Relaxed structures from a DFT study of Si on Ru's site at the antiphase boundary on (112) in RuAl (Pm-3m)

They can include metastable forms and reference structures, such as a clean host or a free molecule. Learned potentials proposed many of the starting structures, and made any amorphous part.

A guest at one site (Al80Ru79Si), relaxed in r2SCAN:
160
Lattice="8.4377 0 0 0 10.334 0 0 -1.3438 24.4593" pbc="T T T"
Al 2.108 1.106 0.573
Al 6.329 1.106 0.573
Ru 2.11 3.687 0.579
Ru 6.328 3.687 0.579
Al 2.11 6.272 0.575
Al 6.328 6.272 0.575
Ru 2.11 8.857 0.576
Ru 6.327 8.857 0.576
Ru 0 1.967 1.797
Ru 4.219 1.969 1.792
Al 0 4.55 1.793
Al 4.219 4.554 1.789
Ru 0 7.135 1.791
Ru 4.219 7.138 1.793
Al 0 9.718 1.792
Al 4.219 9.721 1.79
Ru 2.11 0.247 3.014
Ru 6.328 0.247 3.014
Al 2.108 2.828 3.017
Al 6.329 2.828 3.017
Ru 2.11 5.411 3.011
Ru 6.328 5.411 3.011
Al 2.108 7.998 3.011
Al 6.33 7.998 3.011
Al 0 1.113 4.235
Al 4.219 1.115 4.231
Ru 0 3.693 4.237
Ru 4.219 3.694 4.224
Al 0 6.284 4.217
Al 4.219 6.281 4.223
Ru 0 8.867 4.233
Ru 4.219 8.865 4.226
Ru 2.108 7.149 5.444
Ru 6.33 7.149 5.444
Ru 2.108 1.978 5.459
Ru 6.33 1.978 5.459
Al 2.115 4.56 5.451
Al 6.323 4.56 5.451
Al 2.109 9.733 5.453
Al 6.329 9.733 5.453
Ru 0 5.432 6.634
Ru 4.219 5.434 6.644
Ru 0 0.277 6.68
Ru 4.219 0.27 6.666
Al 0 2.839 6.702
Al 4.219 2.849 6.669
Al 0 8.014 6.677
Al 4.219 8.012 6.667
Al 2.087 1.109 7.92
Al 6.351 1.109 7.92
Ru 2.105 3.698 7.894
Ru 6.332 3.698 7.894
Al 2.104 6.273 7.883
Al 6.333 6.273 7.883
Ru 2.108 8.871 7.878
Ru 6.329 8.871 7.878
Al 0 4.599 9.01
Al 4.219 4.555 9.037
Ru 4.219 1.953 9.102
Ru 0 7.138 9.131
Ru 4.219 7.129 9.104
Al 0 9.744 9.069
Al 4.219 9.713 9.06
Ru 0 2.038 9.284
Al 2.12 7.918 10.243
Al 6.318 7.918 10.243
Al 2.163 2.741 10.266
Al 6.275 2.741 10.266
Ru 2.111 5.339 10.421
Ru 6.326 5.339 10.421
Ru 2.117 0.166 10.46
Ru 6.32 0.166 10.46
Al 4.219 1.089 11.443
Al 4.219 6.257 11.435
Al 0 0.929 11.53
Ru 4.219 3.69 11.522
Al 0 6.213 11.457
Ru 0 8.78 11.552
Ru 4.219 8.832 11.556
Si 0 3.522 11.66
Ru 2.068 4.088 12.791
Ru 6.37 4.088 12.791
Ru 2.107 9.217 12.843
Ru 6.331 9.217 12.843
Al 2.13 1.488 12.936
Al 6.308 1.488 12.936
Al 2.108 6.658 12.942
Al 6.33 6.658 12.942
Ru 0 2.373 13.881
Ru 4.219 2.427 13.921
Ru 0 7.562 13.948
Ru 4.219 7.574 13.945
Al 4.219 -0.17 14.131
Al 4.219 4.993 14.125
Al 0 -0.198 14.158
Al 0 4.978 14.165
Ru 2.115 0.612 15.261
Ru 6.323 0.612 15.261
Al 2.099 3.196 15.294
Al 6.339 3.196 15.294
Ru 2.109 5.78 15.271
Ru 6.329 5.78 15.271
Al 2.108 8.358 15.335
Al 6.33 8.358 15.335
Al 0 1.485 16.476
Al 4.219 1.487 16.487
Ru 0 4.051 16.519
Ru 4.219 4.053 16.503
Al 0 6.649 16.492
Al 4.219 6.648 16.495
Ru 0 9.224 16.524
Ru 4.219 9.222 16.515
Al 2.112 -0.248 17.718
Al 6.326 -0.248 17.718
Ru 2.107 2.33 17.717
Ru 6.33 2.33 17.717
Al 2.115 4.914 17.717
Al 6.323 4.914 17.717
Ru 2.108 7.494 17.735
Ru 6.329 7.494 17.735
Ru 0 0.613 18.937
Ru 4.219 0.612 18.944
Al 0 3.193 18.945
Al 4.219 3.193 18.934
Ru 0 5.781 18.941
Ru 4.219 5.778 18.945
Al 0 8.363 18.949
Al 4.219 8.361 18.942
Ru 2.112 -1.1 20.162
Ru 6.326 -1.1 20.162
Al 2.108 1.482 20.155
Al 6.33 1.482 20.155
Ru 2.111 4.065 20.162
Ru 6.327 4.065 20.162
Al 2.109 6.647 20.164
Al 6.329 6.647 20.164
Al 0 -0.238 21.376
Al 4.219 -0.237 21.38
Ru 0 2.345 21.379
Ru 4.219 2.347 21.375
Al 0 4.928 21.378
Al 4.219 4.93 21.38
Ru 0 7.511 21.379
Ru 4.219 7.513 21.379
Ru 2.109 0.624 22.595
Ru 6.329 0.624 22.595
Al 2.109 3.207 22.601
Al 6.328 3.207 22.601
Ru 2.109 5.791 22.598
Ru 6.329 5.791 22.598
Al 2.109 8.375 22.6
Al 6.328 8.375 22.6
Ru 0 -1.097 23.813
Ru 4.219 -1.098 23.815
Al 0 1.486 23.818
Al 4.219 1.487 23.813
Ru 0 4.07 23.816
Ru 4.219 4.069 23.814
Al 0 6.654 23.817
Al 4.219 6.653 23.816

A guest at one site (Al80Ru79Si), relaxed in r2SCAN:
160
Lattice="8.4377 0 0 0 10.334 0 0 -1.3438 24.4593" pbc="T T T"
Al 2.109 1.096 0.574
Al 6.328 1.096 0.566
Ru 2.109 3.683 0.565
Ru 6.328 3.679 0.58
Al 2.109 6.264 0.573
Al 6.328 6.262 0.572
Ru 2.109 8.845 0.575
Ru 6.328 8.845 0.577
Ru 4.224 1.941 1.789
Ru 8.433 1.941 1.789
Al 0.003 4.527 1.788
Al 4.216 4.527 1.788
Ru 4.221 7.108 1.792
Ru 8.435 7.108 1.792
Al 0.004 9.691 1.789
Al 4.215 9.691 1.789
Ru 2.109 0.212 3.008
Ru 6.328 0.21 2.991
Al 2.109 2.809 2.968
Al 6.328 2.793 3.012
Ru 2.109 5.383 3.003
Ru 6.328 5.377 3.004
Al 2.109 7.964 3.006
Al 6.328 7.961 3.01
Al 4.232 1.055 4.223
Al 8.424 1.055 4.223
Ru 0 3.643 4.216
Ru 4.219 3.643 4.216
Al 0 6.228 4.23
Al 4.219 6.228 4.23
Ru 0.002 8.808 4.222
Ru 4.216 8.808 4.222
Ru 2.109 1.944 5.363
Ru 6.328 1.924 5.444
Al 2.109 4.521 5.433
Al 6.328 4.5 5.441
Ru 2.109 7.101 5.444
Ru 6.328 7.085 5.442
Al 6.328 9.676 5.416
Al 2.109 9.673 5.452
Ru 4.227 0.178 6.658
Ru 8.43 0.178 6.658
Al 0.006 2.751 6.664
Al 4.213 2.751 6.664
Ru 4.22 5.343 6.655
Ru 8.436 5.343 6.655
Al 0.03 7.92 6.67
Al 4.188 7.92 6.67
Al 2.109 1.116 7.68
Ru 6.328 8.742 7.817
Al 6.328 1.002 7.899
Ru 2.109 3.63 7.858
Ru 6.328 3.569 7.877
Al 2.109 6.218 7.865
Al 6.328 6.152 7.881
Ru 2.109 8.892 8.01
Al 4.346 9.559 9.032
Al 8.31 9.559 9.032
Al 4.228 4.431 9.051
Al 8.428 4.431 9.051
Ru 0.003 7.017 9.123
Ru 4.216 7.017 9.123
Ru 0.085 1.779 9.177
Ru 4.134 1.779 9.177
Si 2.109 0.137 10.067
Al 6.328 2.64 10.227
Al 2.109 2.815 10.221
Al 6.328 7.803 10.196
Al 2.109 7.809 10.262
Ru 6.328 5.214 10.421
Ru 2.109 5.283 10.399
Ru 6.328 0.056 10.474
Al 0.039 0.922 11.521
Al 4.18 0.922 11.521
Al 0.016 6.088 11.476
Al 4.203 6.088 11.476
Ru 0.01 3.533 11.558
Ru 4.209 3.533 11.558
Ru 4.293 8.664 11.552
Ru 8.364 8.664 11.552
Ru 2.109 -0.645 12.446
Al 6.328 1.603 12.936
Ru 6.328 4.185 12.851
Ru 2.109 4.277 12.856
Al 6.328 6.759 12.936
Al 2.109 6.927 12.926
Ru 6.328 9.31 12.89
Al 2.109 1.795 13
Ru 4.241 2.511 14.006
Ru 8.416 2.511 14.006
Ru 4.238 7.663 14.009
Ru 8.419 7.663 14.009
Al 0.021 -0.102 14.162
Al 4.198 -0.102 14.162
Al 4.229 5.075 14.183
Al 8.427 5.075 14.183
Ru 2.109 0.727 15.255
Ru 6.328 0.706 15.275
Ru 2.109 5.905 15.264
Ru 6.328 5.879 15.298
Al 2.109 8.478 15.312
Al 2.109 3.313 15.358
Al 6.328 3.293 15.36
Al 6.328 8.458 15.38
Al 4.223 1.553 16.52
Al 8.433 1.553 16.52
Ru 0 4.131 16.54
Ru 4.219 4.131 16.54
Al 0.003 6.724 16.528
Al 4.216 6.724 16.528
Ru 0.009 9.296 16.524
Ru 4.21 9.296 16.524
Al 2.109 -0.176 17.726
Al 6.328 -0.183 17.725
Ru 2.109 2.396 17.743
Al 2.109 4.994 17.725
Al 6.328 4.987 17.738
Ru 2.109 7.571 17.74
Ru 6.328 2.394 17.752
Ru 6.328 7.562 17.762
Ru 4.22 0.66 18.957
Ru 8.437 0.66 18.957
Al 0.002 3.244 18.959
Al 4.217 3.244 18.959
Ru 0 5.829 18.961
Ru 4.219 5.829 18.961
Al 0.001 8.414 18.955
Al 4.218 8.414 18.955
Ru 2.109 -1.061 20.171
Ru 6.328 -1.062 20.174
Al 2.109 1.521 20.169
Al 6.328 1.52 20.171
Ru 2.109 4.106 20.169
Ru 6.328 4.104 20.178
Al 2.109 6.69 20.167
Al 6.328 6.687 20.177
Al 0 -0.211 21.388
Al 4.218 -0.211 21.388
Ru 4.22 2.372 21.388
Ru 8.436 2.372 21.388
Al 0.001 4.956 21.389
Al 4.218 4.956 21.389
Ru 0.001 7.54 21.389
Ru 4.218 7.54 21.389
Ru 2.109 0.641 22.601
Ru 6.328 0.64 22.6
Al 2.109 3.226 22.599
Al 6.328 3.223 22.609
Ru 2.109 5.809 22.6
Ru 6.328 5.807 22.604
Al 2.109 8.391 22.605
Al 6.328 8.39 22.606
Ru 0.001 -1.096 23.818
Ru 4.218 -1.096 23.818
Al 4.22 1.487 23.82
Al 8.436 1.487 23.82
Ru 0 4.072 23.818
Ru 4.219 4.072 23.818
Al 0 6.654 23.821
Al 4.219 6.654 23.821

A guest at one site (Al80Ru79Si), relaxed in r2SCAN:
160
Lattice="8.4377 0 0 0 10.334 0 0 -1.3438 24.4593" pbc="T T T"
Al 2.106 1.103 0.574
Al 6.332 1.103 0.574
Ru 2.115 3.689 0.571
Ru 6.322 3.689 0.571
Al 2.106 6.274 0.574
Al 6.332 6.274 0.574
Ru 2.112 8.854 0.58
Ru 6.326 8.854 0.58
Al 0 4.575 1.74
Ru 0 1.974 1.791
Ru 4.219 1.971 1.777
Al 4.219 4.555 1.796
Ru 0 7.147 1.795
Ru 4.219 7.139 1.794
Al 0 9.725 1.793
Al 4.219 9.721 1.795
Ru 2.107 0.246 3.009
Ru 6.331 0.246 3.009
Al 2.125 2.829 3.005
Al 6.312 2.829 3.005
Ru 2.108 5.419 3.008
Ru 6.33 5.419 3.008
Al 2.109 8 3.026
Al 6.329 8 3.026
Ru 0 3.737 4.13
Al 0 1.127 4.235
Al 4.219 1.12 4.205
Ru 4.219 3.705 4.231
Al 0 6.311 4.236
Al 4.219 6.281 4.239
Ru 0 8.883 4.239
Ru 4.219 8.866 4.232
Ru 2.12 1.977 5.441
Ru 6.317 1.977 5.441
Al 2.106 4.562 5.451
Al 6.332 4.562 5.451
Ru 2.113 7.146 5.463
Ru 6.324 7.146 5.463
Al 2.083 9.727 5.458
Al 6.355 9.727 5.458
Al 0 2.943 6.419
Ru 4.219 0.229 6.612
Al 4.219 2.828 6.684
Ru 0 5.446 6.668
Ru 4.219 5.391 6.676
Al 0 8.037 6.67
Al 4.219 7.986 6.685
Ru 0 0.384 6.784
Al 2.229 1.042 7.857
Al 6.209 1.042 7.857
Ru 1.998 3.598 7.933
Ru 6.439 3.598 7.933
Al 2.116 6.244 7.906
Al 6.321 6.244 7.906
Ru 2.099 8.865 7.906
Ru 6.339 8.865 7.906
Si 0 2.094 8.779
Al 4.219 9.705 9.039
Ru 4.219 1.959 9.147
Al 4.219 4.536 9.053
Al 0 4.685 9.085
Ru 4.219 7.115 9.132
Ru 0 7.156 9.131
Al 0 9.689 9.08
Al 2.126 2.733 10.311
Al 6.312 2.733 10.311
Al 2.113 7.894 10.276
Al 6.324 7.894 10.276
Ru 2.122 0.171 10.459
Ru 6.316 0.171 10.459
Ru 2.097 5.316 10.47
Ru 6.34 5.316 10.47
Al 0 1.126 11.412
Al 4.219 1.11 11.49
Ru 0 3.678 11.535
Al 0 6.302 11.463
Al 4.219 6.276 11.456
Ru 0 8.891 11.543
Ru 4.219 3.703 11.561
Ru 4.219 8.861 11.55
Ru 2.112 9.215 12.841
Ru 6.326 9.215 12.841
Al 2.094 1.463 12.95
Al 6.343 1.463 12.95
Ru 2.111 4.048 12.852
Ru 6.327 4.048 12.852
Al 2.113 6.632 12.95
Al 6.325 6.632 12.95
Ru 0 2.41 13.938
Ru 4.219 2.396 13.93
Ru 0 7.564 13.926
Ru 4.219 7.568 13.936
Al 0 -0.18 14.134
Al 4.219 -0.182 14.142
Al 0 4.987 14.146
Al 4.219 4.989 14.146
Ru 2.108 0.603 15.271
Ru 6.329 0.603 15.271
Al 2.11 3.179 15.34
Al 6.328 3.179 15.34
Ru 2.11 5.768 15.272
Ru 6.328 5.768 15.272
Al 2.108 8.348 15.333
Al 6.329 8.348 15.333
Al 0 1.478 16.495
Al 4.219 1.477 16.496
Ru 0 4.05 16.521
Ru 4.219 4.048 16.52
Al 0 6.647 16.492
Al 4.219 6.645 16.496
Ru 0 9.217 16.516
Ru 4.219 9.216 16.519
Al 2.11 -0.258 17.722
Al 6.328 -0.258 17.722
Ru 2.109 2.319 17.737
Ru 6.328 2.319 17.737
Al 2.11 4.909 17.723
Al 6.328 4.909 17.723
Ru 2.109 7.487 17.733
Ru 6.329 7.487 17.733
Ru 0 0.606 18.944
Ru 4.219 0.605 18.947
Al 0 3.189 18.947
Al 4.219 3.188 18.944
Ru 0 5.775 18.942
Ru 4.219 5.774 18.947
Al 0 8.356 18.945
Al 4.219 8.355 18.945
Ru 2.11 -1.107 20.166
Ru 6.328 -1.107 20.166
Al 2.108 1.475 20.166
Al 6.329 1.475 20.166
Ru 2.111 4.061 20.165
Ru 6.327 4.061 20.165
Al 2.109 6.643 20.164
Al 6.329 6.643 20.164
Al 0 -0.24 21.38
Al 4.219 -0.239 21.382
Ru 0 2.344 21.381
Ru 4.219 2.344 21.377
Al 0 4.93 21.373
Al 4.219 4.928 21.382
Ru 0 7.512 21.381
Ru 4.219 7.511 21.381
Ru 2.108 0.621 22.599
Ru 6.329 0.621 22.599
Al 2.112 3.205 22.599
Al 6.326 3.205 22.599
Ru 2.109 5.79 22.598
Ru 6.328 5.79 22.598
Al 2.11 8.371 22.603
Al 6.328 8.371 22.603
Ru 0 -1.098 23.814
Ru 4.219 -1.099 23.816
Al 0 1.487 23.816
Al 4.219 1.486 23.807
Ru 0 4.075 23.8
Ru 4.219 4.07 23.818
Al 0 6.655 23.818
Al 4.219 6.652 23.816

A guest at one site (Al80Ru79Si), relaxed in r2SCAN:
160
Lattice="8.4377 0 0 0 10.334 0 0 -1.3438 24.4593" pbc="T T T"
Al 2.208 1.056 0.519
Al 6.229 1.056 0.519
Ru 2.031 3.616 0.621
Ru 6.407 3.616 0.621
Al 2.114 6.249 0.572
Al 6.324 6.249 0.572
Ru 2.11 8.847 0.576
Ru 6.328 8.847 0.576
Si 0 1.976 1.789
Ru 4.219 1.961 1.794
Al 4.219 4.535 1.789
Al 0 4.655 1.789
Ru 0 7.133 1.793
Ru 4.219 7.129 1.79
Al 0 9.615 1.791
Al 4.219 9.722 1.79
Ru 2.036 0.304 2.968
Ru 6.402 0.304 2.968
Ru 2.111 5.411 3.011
Ru 6.326 5.411 3.011
Al 2.115 8.008 3.012
Al 6.323 8.008 3.012
Al 2.21 2.866 3.069
Al 6.228 2.866 3.069
Ru 0 3.62 4.134
Al 4.219 1.113 4.22
Al 0 6.261 4.229
Al 4.219 6.302 4.224
Ru 0 8.853 4.226
Ru 4.219 8.883 4.213
Al 0 1.062 4.346
Ru 4.219 3.725 4.274
Ru 2.11 1.975 5.449
Ru 6.328 1.975 5.449
Al 2.084 4.561 5.446
Al 6.354 4.561 5.446
Ru 2.113 7.147 5.445
Ru 6.324 7.147 5.445
Al 2.109 9.731 5.435
Al 6.329 9.731 5.435
Ru 0 0.241 6.702
Ru 4.219 0.255 6.656
Al 0 2.832 6.659
Al 4.219 2.827 6.686
Ru 0 5.419 6.653
Ru 4.219 5.423 6.655
Al 0 7.991 6.667
Al 4.219 8.007 6.661
Al 2.116 1.101 7.901
Al 6.322 1.101 7.901
Ru 2.109 3.696 7.876
Ru 6.329 3.696 7.876
Al 2.111 6.267 7.893
Al 6.327 6.267 7.893
Ru 2.109 8.863 7.873
Ru 6.328 8.863 7.873
Ru 0 1.969 9.125
Ru 4.219 1.971 9.134
Al 0 4.557 9.057
Al 4.219 4.561 9.058
Ru 0 7.13 9.117
Ru 4.219 7.139 9.123
Al 0 9.715 9.08
Al 4.219 9.727 9.056
Al 2.107 7.918 10.248
Al 6.33 7.918 10.248
Al 2.108 2.753 10.253
Al 6.33 2.753 10.253
Ru 2.111 0.17 10.46
Ru 6.326 0.17 10.46
Ru 2.11 5.338 10.457
Ru 6.327 5.338 10.457
Al 0 6.268 11.448
Al 0 1.101 11.452
Al 4.219 1.103 11.458
Al 4.219 6.271 11.452
Ru 0 3.691 11.556
Ru 4.219 3.694 11.555
Ru 0 8.851 11.557
Ru 4.219 8.857 11.554
Ru 2.109 4.063 12.838
Ru 6.329 4.063 12.838
Ru 2.11 9.23 12.839
Ru 6.328 9.23 12.839
Al 2.108 1.484 12.941
Al 6.33 1.484 12.941
Al 2.108 6.652 12.939
Al 6.329 6.652 12.939
Ru 0 2.414 13.935
Ru 4.219 2.415 13.932
Ru 0 7.581 13.938
Ru 4.219 7.583 13.934
Al 0 -0.167 14.139
Al 4.219 -0.166 14.14
Al 0 5.003 14.136
Al 4.219 5.002 14.14
Ru 2.109 0.613 15.267
Ru 6.329 0.613 15.267
Al 2.111 3.192 15.332
Al 6.326 3.192 15.332
Ru 2.11 5.781 15.267
Ru 6.328 5.781 15.267
Al 2.11 8.358 15.335
Al 6.328 8.358 15.335
Al 0 1.484 16.494
Al 4.219 1.487 16.488
Ru 0 4.058 16.511
Ru 4.219 4.057 16.518
Al 0 6.652 16.496
Al 4.219 6.652 16.493
Ru 0 9.223 16.516
Ru 4.219 9.223 16.517
Al 2.107 -0.254 17.719
Al 6.33 -0.254 17.719
Ru 2.112 2.325 17.732
Ru 6.326 2.325 17.732
Al 2.107 4.915 17.721
Al 6.33 4.915 17.721
Ru 2.111 7.491 17.735
Ru 6.326 7.491 17.735
Ru 0 0.611 18.945
Ru 4.219 0.61 18.936
Al 0 3.202 18.921
Al 4.219 3.192 18.945
Ru 0 5.781 18.948
Ru 4.219 5.775 18.947
Al 0 8.36 18.944
Al 4.219 8.36 18.944
Ru 2.108 -1.108 20.163
Ru 6.329 -1.108 20.163
Al 2.116 1.473 20.161
Al 6.321 1.473 20.161
Ru 2.11 4.059 20.166
Ru 6.327 4.059 20.166
Al 2.109 6.642 20.169
Al 6.329 6.642 20.169
Ru 0 2.361 21.334
Al 0 -0.237 21.39
Al 4.219 -0.234 21.365
Ru 4.219 2.347 21.382
Al 0 4.939 21.383
Al 4.219 4.923 21.39
Ru 0 7.517 21.384
Ru 4.219 7.511 21.379
Ru 2.11 0.618 22.596
Ru 6.327 0.618 22.596
Al 2.107 3.196 22.614
Al 6.33 3.196 22.614
Ru 2.114 5.78 22.599
Ru 6.324 5.78 22.599
Al 2.086 8.365 22.601
Al 6.351 8.365 22.601
Al 0 1.529 23.692
Ru 4.219 -1.137 23.769
Al 4.219 1.474 23.828
Ru 4.219 4.036 23.828
Ru 0 4.067 23.814
Al 4.219 6.623 23.817
Al 0 6.661 23.812
Ru 0 -1.035 23.901

A guest at one site (Al80Ru79Si), relaxed in r2SCAN:
160
Lattice="8.4377 0 0 0 10.334 0 0 -1.3438 24.4593" pbc="T T T"
Al 2.109 0.997 0.576
Al 6.328 1.11 0.574
Si 2.109 3.686 0.576
Ru 6.328 3.684 0.576
Al 6.328 6.257 0.574
Al 2.109 6.372 0.573
Ru 2.109 8.851 0.576
Ru 6.328 8.85 0.575
Ru 0.077 2.028 1.75
Ru 4.142 2.028 1.75
Al 4.32 4.59 1.847
Al 8.337 4.59 1.847
Ru 4.221 7.134 1.793
Ru 8.436 7.134 1.793
Al 4.224 9.731 1.791
Al 8.433 9.731 1.791
Ru 2.109 5.337 2.919
Ru 2.109 0.237 3.012
Ru 6.328 0.268 2.997
Al 6.328 2.831 3.002
Al 2.109 7.976 3.014
Al 6.328 8.018 3.009
Al 2.109 2.776 3.136
Ru 6.328 5.442 3.058
Al 0.001 1.113 4.214
Al 4.217 1.113 4.214
Ru 4.22 3.689 4.229
Ru 8.437 3.689 4.229
Al 0.026 6.277 4.225
Al 4.193 6.277 4.225
Ru 4.222 8.861 4.224
Ru 8.434 8.861 4.224
Ru 6.328 1.968 5.445
Al 2.109 4.554 5.434
Ru 2.109 7.135 5.443
Ru 6.328 7.138 5.446
Al 2.109 9.712 5.444
Al 6.328 9.727 5.435
Ru 2.109 1.954 5.497
Al 6.328 4.55 5.463
Ru 4.22 0.262 6.656
Ru 8.437 0.262 6.656
Al 4.228 2.84 6.675
Al 8.429 2.84 6.675
Ru 0.001 5.429 6.658
Ru 4.217 5.429 6.658
Al 0 8.006 6.666
Al 4.219 8.006 6.666
Al 2.109 1.088 7.923
Al 6.328 1.101 7.898
Ru 2.109 3.694 7.873
Ru 6.328 3.696 7.885
Al 2.109 6.265 7.898
Al 6.328 6.267 7.898
Ru 2.109 8.856 7.87
Ru 6.328 8.864 7.871
Ru 4.22 1.973 9.127
Ru 8.436 1.973 9.127
Al 0.002 4.563 9.058
Al 4.216 4.563 9.058
Ru 4.221 7.141 9.123
Ru 8.436 7.141 9.123
Al 0.001 9.728 9.056
Al 4.218 9.728 9.056
Al 2.109 7.92 10.249
Al 2.109 2.754 10.252
Al 6.328 2.752 10.257
Al 6.328 7.92 10.251
Ru 2.109 0.169 10.459
Ru 6.328 0.171 10.456
Ru 2.109 5.34 10.458
Ru 6.328 5.339 10.457
Al 4.22 6.271 11.449
Al 8.436 6.271 11.449
Al 0 1.103 11.453
Al 4.219 1.103 11.453
Ru 0.001 3.693 11.555
Ru 4.218 3.693 11.555
Ru 0 8.858 11.554
Ru 4.219 8.858 11.554
Ru 2.109 4.06 12.838
Ru 6.328 4.06 12.836
Ru 2.109 9.228 12.839
Ru 6.328 9.227 12.836
Al 2.109 1.482 12.941
Al 6.328 1.48 12.941
Al 6.328 6.648 12.94
Al 2.109 6.65 12.936
Ru 0 2.412 13.933
Ru 4.219 2.412 13.933
Ru 0 7.581 13.933
Ru 4.219 7.581 13.933
Al 0 -0.168 14.14
Al 4.219 -0.168 14.14
Al 4.22 5 14.138
Al 8.437 5 14.138
Ru 2.109 0.612 15.267
Ru 6.328 0.61 15.266
Al 2.109 3.19 15.333
Al 6.328 3.19 15.329
Ru 2.109 5.782 15.263
Ru 6.328 5.78 15.268
Al 2.109 8.357 15.335
Al 6.328 8.356 15.333
Al 0.001 1.483 16.492
Al 4.218 1.483 16.492
Ru 4.22 4.056 16.514
Ru 8.436 4.056 16.514
Al 0.002 6.652 16.494
Al 4.217 6.652 16.494
Ru 4.221 9.221 16.517
Ru 8.436 9.221 16.517
Al 2.109 -0.253 17.72
Al 6.328 -0.252 17.72
Ru 2.109 2.325 17.734
Ru 6.328 2.325 17.725
Al 2.109 4.923 17.697
Al 6.328 4.913 17.719
Ru 2.109 7.495 17.737
Ru 6.328 7.49 17.736
Ru 0.002 0.607 18.943
Ru 4.217 0.607 18.943
Al 4.226 3.188 18.94
Al 8.431 3.188 18.94
Ru 4.22 5.773 18.946
Ru 8.436 5.773 18.946
Al 0.001 8.358 18.949
Al 4.218 8.358 18.949
Al 6.328 1.484 20.148
Ru 2.109 4.082 20.118
Ru 2.109 -1.098 20.169
Ru 6.328 -1.102 20.163
Al 2.109 1.481 20.176
Ru 6.328 4.068 20.166
Al 6.328 6.642 20.176
Al 2.109 6.657 20.167
Al 0.024 -0.245 21.381
Al 4.195 -0.245 21.381
Ru 4.22 2.342 21.378
Ru 8.437 2.342 21.378
Al 0.002 4.92 21.394
Al 4.217 4.92 21.394
Ru 4.223 7.503 21.381
Ru 8.434 7.503 21.381
Al 2.109 3.251 22.477
Ru 6.328 0.585 22.551
Al 6.328 3.196 22.61
Ru 2.109 5.789 22.597
Ru 6.328 5.759 22.611
Al 6.328 8.343 22.602
Al 2.109 8.383 22.598
Ru 2.109 0.689 22.688
Ru 4.22 -1.105 23.815
Ru 8.436 -1.105 23.815
Al 4.319 1.439 23.76
Al 8.338 1.439 23.76
Al 4.223 6.632 23.814
Al 8.434 6.632 23.814
Ru 0.076 4 23.858
Ru 4.143 4 23.858
